Relaxed structures: C2/m AlNbO4(20-1) on Fd-3m Si(100)

2 cells of AlNbO4(20-1) on 4 of Si(100), with [010] along [011]; the film is strained by +4.0% and +2.3% in the plane and −2.6% along its normal. The learned potential PET-MAD placed the film on the substrate, for up to three pairs of terminations. DFT then relaxed up to 6 Å on each side of the interface, with the rest of the substrate held and the rest of the film rigid, and the same atoms of each slab alone.

The interface (16 Al, 8 H, 16 Nb, 64 O and 68 Si atoms), relaxed in r2SCAN+rVV10:
172
Lattice="3.8403 0 0 0 15.3612 0 0 0 60.48" pbc="T T F"
H 1.923 1.659 7.699
H 1.923 5.5 7.699
H 1.923 9.34 7.699
H 1.923 13.18 7.699
H 1.915 3.691 8.849
H 1.915 7.531 8.849
H 1.915 11.371 8.849
H 1.915 15.211 8.849
Si 1.92 2.223 9.073
Si 1.92 6.063 9.073
Si 1.92 9.904 9.073
Si 1.92 13.744 9.073
Si 3.839 1.895 10.364
Si 3.839 5.736 10.364
Si 3.839 9.576 10.364
Si 3.839 13.416 10.364
Si 0 3.818 11.72
Si 0 7.658 11.72
Si 0 11.498 11.72
Si 0 15.339 11.72
Si 1.92 0.002 13.076
Si 1.92 3.842 13.076
Si 1.92 7.683 13.076
Si 1.92 11.523 13.076
Si 1.92 1.92 14.431
Si 1.92 5.76 14.431
Si 1.92 9.601 14.431
Si 1.92 13.441 14.431
Si 0 1.92 15.789
Si 0 5.76 15.789
Si 0 9.601 15.789
Si 0 13.441 15.789
Si 0 0 17.146
Si 0 3.84 17.146
Si 0 7.681 17.146
Si 0 11.521 17.146
Si 1.92 0 18.504
Si 1.92 3.84 18.504
Si 1.92 7.681 18.504
Si 1.92 11.521 18.504
Si 1.92 1.92 19.862
Si 1.92 5.76 19.862
Si 1.92 9.601 19.862
Si 1.92 13.441 19.862
Si 0 1.92 21.22
Si 0 5.76 21.22
Si 0 9.601 21.22
Si 0 13.441 21.22
Si 0 0 22.577
Si 0 3.84 22.577
Si 0 7.681 22.577
Si 0 11.521 22.577
Si 1.92 0 23.935
Si 1.92 3.84 23.935
Si 1.92 7.681 23.935
Si 1.92 11.521 23.935
Si 1.92 1.92 25.293
Si 1.92 5.76 25.293
Si 1.92 9.601 25.293
Si 1.92 13.441 25.293
Si 3.837 1.921 26.639
Si 0.003 9.601 26.639
Si 3.836 5.76 26.675
Si 0.004 13.44 26.674
Si 0.036 0.028 28.014
Si 3.802 3.813 28.019
Si 3.804 7.708 28.015
Si 0.037 11.493 28.019
Si 1.954 0.103 29.392
Si 1.863 3.761 29.404
Si 1.885 7.785 29.393
Si 1.976 11.44 29.404
Si 2.063 5.779 30.579
Si 1.776 13.458 30.579
Si 2.549 1.941 30.763
Si 1.294 9.621 30.766
O 1.22 5.75 32.084
O 2.62 13.43 32.084
Nb 3.187 5.693 32.861
Nb 0.652 13.373 32.86
O 2.991 4.035 33.547
O 0.849 11.715 33.548
O 3.007 7.21 33.804
O 0.833 14.89 33.803
O 0.991 2.182 34.477
O 2.85 9.862 34.478
Al 2.9 2.597 34.666
Al 0.94 10.277 34.666
Al 0.963 0.556 35.376
Al 2.876 8.237 35.376
O 2.889 0.907 35.581
O 0.95 8.587 35.581
O 2.89 3.535 36.221
O 0.95 11.216 36.221
O 2.868 6.532 36.28
O 0.972 14.213 36.28
O 0.965 1.483 37.138
O 2.875 9.164 37.139
Nb 2.878 5.063 37.322
Nb 0.962 12.744 37.322
Nb 2.883 1.617 37.645
Nb 0.957 9.297 37.645
O 0.958 5.186 37.837
O 2.882 12.867 37.837
O 2.88 0.134 38.659
O 2.88 3.147 38.745
O 0.96 7.814 38.659
O 0.96 10.827 38.745
O 2.88 5.715 39.355
O 0.96 13.396 39.355
Al 0.959 6.141 39.505
Al 2.879 13.822 39.505
Al 2.881 3.999 40.377
Al 0.96 11.68 40.377
O 0.961 4.421 40.529
O 2.881 12.102 40.529
O 0.96 7.001 41.133
O 2.88 14.681 41.133
O 2.88 2.33 41.227
O 0.96 10.01 41.227
O 2.88 4.986 42.037
O 0.96 12.667 42.037
Nb 2.88 0.84 42.238
Nb 0.96 8.52 42.238
Nb 0.959 5.093 42.559
Nb 2.879 12.774 42.559
O 0.96 0.946 42.764
O 2.88 8.626 42.764
O 0.96 3.607 43.574
O 2.88 11.288 43.574
O 0.96 6.62 43.66
O 2.88 14.301 43.66
O 2.88 1.508 44.271
O 0.96 9.189 44.271
Al 0.959 1.934 44.421
Al 2.879 9.615 44.421
Al 0.96 7.473 45.292
Al 2.881 15.153 45.292
O 0.961 0.214 45.444
O 2.881 7.895 45.444
O 0.96 2.794 46.048
O 2.88 10.474 46.048
O 0.96 5.803 46.143
O 2.88 13.484 46.143
O 2.88 0.753 46.957
O 0.96 8.434 46.957
Nb 0.959 4.314 47.146
Nb 2.88 11.994 47.146
Nb 0.96 0.85 47.485
Nb 2.88 8.531 47.485
O 2.88 4.423 47.666
O 0.96 12.103 47.666
O 2.88 7.034 48.476
O 0.96 14.714 48.476
O 0.961 2.38 48.587
O 2.881 10.06 48.587
O 0.959 5.014 49.243
O 2.879 12.695 49.243
Al 2.88 5.372 49.426
Al 0.96 13.053 49.426
Al 0.959 3.311 50.138
Al 2.879 10.991 50.138
O 2.879 3.765 50.359
O 0.959 11.445 50.359
O 2.878 6.558 50.946
O 0.958 14.238 50.946
O 0.956 1.815 51.235
O 2.876 9.495 51.235
Nb 0.959 0.237 52.085
Nb 2.879 7.917 52.085
O 2.877 0.165 52.752
O 0.957 7.846 52.752

The strained slab of C2/m AlNbO4(20-1) alone (16 Al, 16 Nb and 64 O atoms), relaxed in r2SCAN+rVV10:
96
Lattice="3.8403 0 0 0 15.3612 0 0 0 34.56" pbc="T T F"
O 0.961 5.746 6.948
O 2.881 13.427 6.948
Nb 2.881 5.683 7.597
Nb 0.961 13.364 7.597
O 2.881 4.11 8.456
O 0.961 11.791 8.456
O 2.881 7.046 8.732
O 0.961 14.727 8.732
O 0.961 2.147 9.325
O 2.881 9.829 9.326
Al 2.881 2.606 9.544
Al 0.961 10.287 9.544
Al 0.961 0.533 10.257
Al 2.881 8.213 10.257
O 2.881 0.897 10.447
O 0.961 8.578 10.447
O 2.881 3.521 11.101
O 0.961 11.202 11.101
O 2.882 6.547 11.207
O 0.962 14.227 11.207
O 0.961 1.481 12.011
O 2.881 9.162 12.011
Nb 2.881 5.055 12.207
Nb 0.962 12.735 12.207
Nb 2.881 1.605 12.524
Nb 0.961 9.286 12.524
O 0.962 5.168 12.721
O 2.882 12.848 12.721
O 2.881 0.121 13.539
O 0.961 7.801 13.539
O 2.881 3.134 13.625
O 0.961 10.815 13.625
O 2.882 5.703 14.236
O 0.962 13.383 14.236
Al 0.96 6.128 14.386
Al 2.88 13.809 14.386
Al 2.882 3.986 15.257
Al 0.962 11.667 15.257
O 0.962 4.408 15.409
O 2.882 12.089 15.409
O 0.962 6.988 16.013
O 2.882 14.669 16.013
O 2.881 2.317 16.108
O 0.961 9.998 16.108
O 2.881 4.973 16.918
O 0.961 12.654 16.918
Nb 2.881 0.827 17.118
Nb 0.961 8.508 17.118
Nb 0.961 5.08 17.439
Nb 2.881 12.761 17.439
O 0.962 0.933 17.644
O 2.882 8.614 17.644
O 0.961 3.594 18.455
O 0.961 6.607 18.541
O 2.881 11.275 18.455
O 2.881 14.288 18.541
O 2.882 1.496 19.151
O 0.962 9.176 19.151
Al 0.96 1.921 19.301
Al 2.88 9.602 19.301
Al 0.962 7.46 20.172
Al 2.882 15.14 20.172
O 0.962 0.201 20.324
O 2.882 7.882 20.324
O 0.962 2.781 20.928
O 2.882 10.461 20.928
O 0.961 5.79 21.023
O 2.881 13.471 21.023
O 2.882 0.74 21.838
O 0.962 8.421 21.838
Nb 0.961 4.301 22.027
Nb 2.881 11.982 22.027
Nb 0.961 0.837 22.365
Nb 2.881 8.518 22.365
O 2.882 4.41 22.546
O 0.962 12.09 22.546
O 2.881 7.021 23.357
O 0.961 14.701 23.357
O 0.962 2.367 23.468
O 2.882 10.047 23.468
O 0.961 5.002 24.123
O 2.881 12.682 24.123
Al 2.881 5.36 24.306
Al 0.961 13.04 24.306
Al 0.96 3.298 25.018
Al 2.88 10.979 25.018
O 2.88 3.752 25.239
O 0.96 11.433 25.239
O 2.88 6.545 25.827
O 0.96 14.225 25.827
O 0.957 1.802 26.115
O 2.877 9.483 26.115
Nb 0.961 0.224 26.965
Nb 2.881 7.904 26.965
O 2.878 0.153 27.633
O 0.958 7.833 27.633
